Relaxed structures: Pm-3m Ca3PN(110) on P4mm BaTiO3(100)

3 cells of Ca3PN(110) on 6 of BaTiO3(100), with [1-11] along [001]; the film is strained by +3.7% and −0.7% in the plane and −0.5% along its normal. The learned potential PET-MAD placed the film on the substrate, for up to three pairs of terminations. DFT then relaxed up to 6 Å on each side of the interface, with the rest of the substrate held and the rest of the film rigid, and the same atoms of each slab alone.

The interface (30 Ba, 63 Ca, 21 N, 90 O, 21 P and 30 Ti atoms), relaxed in r2SCAN+rVV10:
255
Lattice="0 8.0758 0 -11.9285 0 0 0 0 56" pbc="T T F"
O -9.947 1.968 7.248
O -5.971 1.968 7.248
O -1.995 1.968 7.248
O -9.947 6.006 7.248
O -5.971 6.006 7.248
O -1.995 6.006 7.248
Ba -11.919 0.02 7.293
Ba -7.943 0.02 7.293
Ba -3.966 0.02 7.293
Ba -11.919 4.058 7.293
Ba -7.943 4.058 7.293
Ba -3.966 4.058 7.293
Ti -9.925 2.074 9.141
Ti -5.949 2.074 9.141
Ti -1.972 2.074 9.141
Ti -9.925 6.112 9.141
Ti -5.949 6.112 9.141
Ti -1.972 6.112 9.141
O -7.961 1.98 9.159
O -3.985 1.98 9.159
O -0.009 1.98 9.159
O -9.943 3.969 9.151
O -5.966 3.969 9.151
O -1.99 3.969 9.151
O -7.961 6.018 9.159
O -3.985 6.018 9.159
O -0.009 6.018 9.159
O -9.943 8.007 9.151
O -5.966 8.007 9.151
O -1.99 8.007 9.151
Ba -11.925 0.014 11.198
Ba -7.949 0.014 11.198
Ba -3.973 0.014 11.198
O -9.943 1.972 11.188
O -5.966 1.972 11.188
O -1.99 1.972 11.188
Ba -11.925 4.052 11.198
Ba -7.949 4.052 11.198
Ba -3.973 4.052 11.198
O -9.943 6.01 11.188
O -5.966 6.01 11.188
O -1.99 6.01 11.188
O -7.952 1.974 13.159
O -3.976 1.974 13.159
O 0 1.974 13.159
Ti -9.94 2.087 13.159
Ti -5.964 2.087 13.159
Ti -1.988 2.087 13.159
O -9.94 3.953 13.159
O -5.964 3.953 13.159
O -1.988 3.953 13.159
O -7.952 6.012 13.159
O -3.976 6.012 13.159
O 0 6.012 13.159
Ti -9.94 6.125 13.159
Ti -5.964 6.125 13.159
Ti -1.988 6.125 13.159
O -9.94 7.991 13.159
O -5.964 7.991 13.159
O -1.988 7.991 13.159
Ba -7.952 0.013 15.147
Ba -3.976 0.013 15.147
Ba 0 0.013 15.147
O -9.94 1.974 15.147
O -5.964 1.974 15.147
O -1.988 1.974 15.147
Ba -7.952 4.051 15.147
Ba -3.976 4.051 15.147
Ba 0 4.051 15.147
O -9.94 6.012 15.147
O -5.964 6.012 15.147
O -1.988 6.012 15.147
O -7.952 1.974 17.135
O -3.976 1.974 17.135
O 0 1.974 17.135
Ti -9.94 2.087 17.135
Ti -5.964 2.087 17.135
Ti -1.988 2.087 17.135
O -9.94 3.953 17.135
O -5.964 3.953 17.135
O -1.988 3.953 17.135
O -7.952 6.012 17.135
O -3.976 6.012 17.135
O 0 6.012 17.135
Ti -9.94 6.125 17.135
Ti -5.964 6.125 17.135
Ti -1.988 6.125 17.135
O -9.94 7.991 17.135
O -5.964 7.991 17.135
O -1.988 7.991 17.135
Ba -7.952 0.013 19.123
Ba -3.976 0.013 19.123
Ba 0 0.013 19.123
O -9.94 1.974 19.123
O -5.964 1.974 19.123
O -1.988 1.974 19.123
Ba -7.952 4.051 19.123
Ba -3.976 4.051 19.123
Ba 0 4.051 19.123
O -9.94 6.012 19.123
O -5.964 6.012 19.123
O -1.988 6.012 19.123
Ti -9.977 6.109 21.047
O -11.899 1.985 21.109
O -7.897 1.972 21.123
O -3.978 1.965 21.125
Ti -6 2.073 21.07
O -5.953 3.933 21.128
O -9.922 4.004 21.13
O -1.983 3.977 21.139
O -7.961 6.014 21.141
O -3.909 6.005 21.141
Ti -2.034 6.102 21.05
O -1.97 7.949 21.128
O -9.933 7.965 21.128
O -5.955 8.017 21.134
Ti -9.978 2.11 21.168
Ti -2.038 2.083 21.172
O -11.893 5.996 21.157
Ti -6.019 6.127 21.189
O -1.995 1.93 23.016
O -9.905 2.018 23.017
O -5.948 6.008 23.016
Ba -7.954 0.03 23.104
Ba -11.922 0.069 23.092
Ba -7.929 4.044 23.145
Ba -4.005 4.014 23.106
Ba -0.013 3.96 23.109
Ba -4.007 8.06 23.139
O -5.963 1.99 23.212
O -1.964 5.983 23.219
O -9.953 6.069 23.222
Ti -1.992 6.003 25.043
Ti -9.932 6.074 25.043
Ti -5.962 2.002 25.137
O -9.938 0 25.232
O -11.923 1.995 25.188
O -7.919 2.027 25.228
O -4.004 1.964 25.223
O -1.985 3.983 25.227
O -9.943 4.151 25.226
O -1.979 7.912 25.226
O -5.968 3.995 25.28
O -3.917 6.005 25.325
O -8.004 6.057 25.329
O -5.954 8.065 25.276
Ti -2 1.888 25.436
Ti -9.924 2.114 25.442
O -11.925 6.031 25.358
Ti -5.962 6.038 25.581
Ca -11.848 0.054 26.626
Ca -7.968 0.059 26.583
Ca -3.951 3.933 26.583
Ca -0.081 3.935 26.631
Ca -7.905 4.037 26.874
Ca -4.016 8.035 26.867
N -1.994 1.666 27.202
N -9.931 2.333 27.208
N -5.96 6.035 27.365
P -5.957 1.992 27.97
P -2.038 5.243 28.329
P -9.885 6.841 28.338
Ca -9.239 1.67 29.407
Ca -2.711 2.315 29.407
Ca -4.718 5.055 29.555
Ca -7.2 7.036 29.559
Ca -11.022 4.643 29.707
Ca -0.9 7.437 29.707
Ca -5.97 2.009 30.913
N -7.983 0.573 31.09
N -3.946 3.432 31.087
P -0.001 2.002 31.225
N -11.927 6.039 31.25
P -7.997 4.689 31.375
Ca -2.043 4.812 31.368
Ca -9.879 7.26 31.374
P -3.928 7.396 31.369
Ca -8.946 2.002 32.857
Ca -2.982 2.002 32.857
Ca -10.934 4.693 32.857
Ca -4.97 4.693 32.857
Ca -6.958 7.386 32.857
Ca -0.993 7.386 32.857
N -1.987 0.656 34.509
P -5.964 2.002 34.509
Ca 0.001 2.002 34.509
N -9.94 3.348 34.509
Ca -7.952 4.693 34.509
P -1.987 4.693 34.509
N -5.964 6.04 34.509
P -9.94 7.386 34.509
Ca -3.976 7.386 34.509
Ca -8.946 2.002 36.161
Ca -2.982 2.002 36.161
Ca -10.934 4.693 36.161
Ca -4.97 4.693 36.161
Ca -6.958 7.386 36.161
Ca -0.993 7.386 36.161
N -7.952 0.656 37.813
Ca -5.964 2.002 37.813
P 0.001 2.002 37.813
N -3.976 3.348 37.813
P -7.952 4.693 37.813
Ca -1.987 4.693 37.813
N 0.001 6.04 37.813
Ca -9.94 7.386 37.813
P -3.976 7.386 37.813
Ca -8.946 2.002 39.465
Ca -2.982 2.002 39.465
Ca -10.934 4.693 39.465
Ca -4.97 4.693 39.465
Ca -6.958 7.386 39.465
Ca -0.993 7.386 39.465
N -1.987 0.656 41.117
P -5.964 2.002 41.117
Ca 0.001 2.002 41.117
N -9.94 3.348 41.117
Ca -7.952 4.693 41.117
P -1.987 4.693 41.117
N -5.964 6.04 41.117
P -9.94 7.386 41.117
Ca -3.976 7.386 41.117
Ca -8.946 2.002 42.769
Ca -2.982 2.002 42.769
Ca -10.934 4.693 42.769
Ca -4.97 4.693 42.769
Ca -6.958 7.386 42.769
Ca -0.993 7.386 42.769
P -0.007 2.055 44.321
P -7.96 4.747 44.321
P -3.984 7.439 44.321
N -7.971 0.675 44.424
Ca -5.947 1.964 44.412
N -3.995 3.367 44.424
Ca -1.971 4.656 44.412
N -0.019 6.059 44.424
Ca -9.923 7.347 44.412
Ca -9.158 2.272 45.743
Ca -5.181 4.964 45.743
Ca -1.205 7.655 45.743
Ca -3.204 2.262 46.377
Ca -11.156 4.954 46.377
Ca -7.18 7.646 46.377
P -6.121 2.163 47.494
P -2.145 4.854 47.494
P -10.097 7.546 47.494
Ca -0.117 2.152 47.633
Ca -8.069 4.844 47.633
Ca -4.093 7.536 47.633
N -1.935 0.587 47.686
N -9.888 3.279 47.686
N -5.911 5.971 47.686
Ca -8.784 1.704 48.802
Ca -4.808 4.396 48.802
Ca -0.831 7.088 48.802

The strained slab of Pm-3m Ca3PN(110) alone (63 Ca, 21 N and 21 P atoms), relaxed in r2SCAN+rVV10:
105
Lattice="0 8.0758 0 -11.9285 0 0 0 0 35.84" pbc="T T F"
Ca -8.752 1.68 6.921
Ca -4.782 4.373 6.919
Ca -0.803 7.063 6.92
N -1.918 0.571 8.024
N -9.869 3.264 8.021
N -5.898 5.956 8.021
Ca -0.088 2.13 8.107
Ca -8.059 4.842 8.088
Ca -4.07 7.515 8.108
P -6.115 2.166 8.215
P -2.141 4.856 8.21
P -10.087 7.542 8.206
Ca -3.193 2.27 9.347
Ca -11.149 4.957 9.354
Ca -7.168 7.652 9.353
Ca -9.135 2.289 9.976
Ca -5.188 4.962 9.975
Ca -1.201 7.663 9.978
N -7.971 0.686 11.289
Ca -5.937 1.96 11.32
N -3.997 3.375 11.289
Ca -1.971 4.661 11.315
N -0.021 6.069 11.289
Ca -9.921 7.355 11.312
P -0.011 2.069 11.37
P -7.969 4.764 11.374
P -3.993 7.449 11.374
Ca -8.943 2.002 12.968
Ca -2.979 2.002 12.968
Ca -10.931 4.694 12.968
Ca -4.967 4.694 12.968
Ca -6.955 7.386 12.968
Ca -0.99 7.386 12.968
N -1.984 0.656 14.62
Ca -11.925 2.002 14.62
P -5.961 2.002 14.62
N -9.937 3.348 14.62
Ca -7.949 4.694 14.62
P -1.984 4.694 14.62
N -5.961 6.04 14.62
P -9.937 7.386 14.62
Ca -3.973 7.386 14.62
Ca -8.943 2.002 16.272
Ca -2.979 2.002 16.272
Ca -10.931 4.694 16.272
Ca -4.967 4.694 16.272
Ca -6.955 7.386 16.272
Ca -0.99 7.386 16.272
N -7.949 0.656 17.924
P -11.925 2.002 17.924
Ca -5.961 2.002 17.924
N -3.973 3.348 17.924
P -7.949 4.694 17.924
Ca -1.984 4.694 17.924
N -11.925 6.04 17.924
Ca -9.937 7.386 17.924
P -3.973 7.386 17.924
Ca -8.943 2.002 19.576
Ca -2.979 2.002 19.576
Ca -10.931 4.694 19.576
Ca -4.967 4.694 19.576
Ca -6.955 7.386 19.576
Ca -0.99 7.386 19.576
N -1.984 0.656 21.228
Ca -11.925 2.002 21.228
P -5.961 2.002 21.228
N -9.937 3.348 21.228
Ca -7.949 4.694 21.228
P -1.984 4.694 21.228
N -5.961 6.04 21.228
P -9.937 7.386 21.228
Ca -3.973 7.386 21.228
Ca -8.943 2.002 22.88
Ca -2.979 2.002 22.88
Ca -10.931 4.694 22.88
Ca -4.967 4.694 22.88
Ca -6.955 7.386 22.88
Ca -0.99 7.386 22.88
P -0.004 2.055 24.432
P -7.957 4.747 24.432
P -3.981 7.439 24.432
N -7.968 0.676 24.535
Ca -5.944 1.964 24.523
N -3.992 3.368 24.535
Ca -1.968 4.656 24.523
N -0.016 6.06 24.535
Ca -9.92 7.348 24.523
Ca -9.155 2.272 25.854
Ca -5.178 4.964 25.854
Ca -1.202 7.656 25.854
Ca -3.201 2.262 26.488
Ca -11.153 4.954 26.488
Ca -7.177 7.646 26.488
P -6.118 2.163 27.605
P -2.142 4.855 27.605
P -10.094 7.547 27.605
Ca -0.114 2.152 27.744
Ca -8.066 4.844 27.744
Ca -4.09 7.536 27.744
N -1.932 0.587 27.797
N -9.885 3.279 27.797
N -5.908 5.971 27.797
Ca -8.781 1.704 28.913
Ca -4.805 4.396 28.913
Ca -0.828 7.088 28.913
